Relaxed point defects in IrBiO4 (C2/c)

Each is one defect in a periodic cell, named by the atoms that it adds and removes. Nearby atoms may have rearranged, and its site needn't be the most stable one. Unless it was free, the lattice is the bulk crystal's, which may come from another functional.

One O vacancy (Bi12Ir12O47, net moment 2.6 μB), relaxed in r2SCAN:
71
Lattice="4.4823 -7.2672 5.0733 8.9645 0 10.1466 -2.9287 0 10.3019" pbc="T T T"
O 2.514 -2.28 4.247
O 0.535 -0.241 5.993
Bi 4.122 -1.173 6.379
Bi 4.448 -6.262 6.642
O 1.747 -2.669 6.789
O 4.872 -4.313 7.334
Ir 6.712 -3.61 7.608
O 2.555 -5.263 7.713
Ir 0.772 -1.202 7.678
O 2.557 -0.447 7.85
O 5.741 -6.993 8.453
O 5.75 -2.148 8.495
Bi 3.345 -3.655 8.904
O 6.906 -4.582 9.289
O 1.045 -2.179 9.35
O 4.151 -5.327 9.994
O 4.219 -0.421 10.021
Ir 5.974 -6.034 10.188
Ir 5.996 -1.185 10.182
O 7.781 -6.806 10.333
O 7.785 -1.928 10.347
O 1.795 -4.41 10.383
O 5.007 -2.658 11.074
O -0.981 -0.227 11.208
Bi 8.614 -3.613 11.413
Bi 2.595 -6.046 11.494
Bi 2.671 -1.194 11.472
O 6.249 -5.097 11.864
O 0.333 -2.694 11.928
O 6.238 -0.271 11.877
O 9.439 -6.797 12.538
O 9.443 -1.976 12.546
O 3.448 -4.367 12.586
Ir 11.205 -6.02 12.697
Ir 5.267 -3.632 12.735
O 7.044 -2.872 12.887
Ir -0.65 -1.275 12.855
O 1.065 -5.239 13.027
O 1.121 -0.506 13.003
O 10.189 -4.585 13.569
O 4.258 -7.022 13.68
O 4.203 -2.226 13.685
Bi 7.852 -6.023 13.995
Bi 7.801 -1.248 14.034
Bi 2.141 -3.611 14.101
O 11.47 -6.973 14.378
O 5.517 -4.606 14.406
O 8.608 -3.001 15.057
O 2.674 -5.359 15.201
O 2.761 -0.442 15.205
Ir 4.529 -6.048 15.333
Ir 10.403 -3.613 15.275
Ir 4.538 -1.204 15.357
O 6.328 -6.767 15.509
O 6.301 -2.008 15.506
O 9.466 -5.088 16.158
O 3.539 -2.674 16.215
Bi 7.108 -3.662 16.668
O 4.756 -5.06 17
O 4.806 -0.22 17.024
O 7.982 -6.846 17.707
O 7.957 -1.951 17.663
Ir 9.757 -6.062 17.813
O 5.6 -2.891 18.118
O 8.739 -4.598 18.717
Bi 6.375 -1.179 19.136
Bi 6.404 -6.09 19.168
O 10.062 -7.038 19.5
O 7.245 -2.825 20.264
Ir 8.996 -3.624 20.396
O 7.998 -5.071 21.301
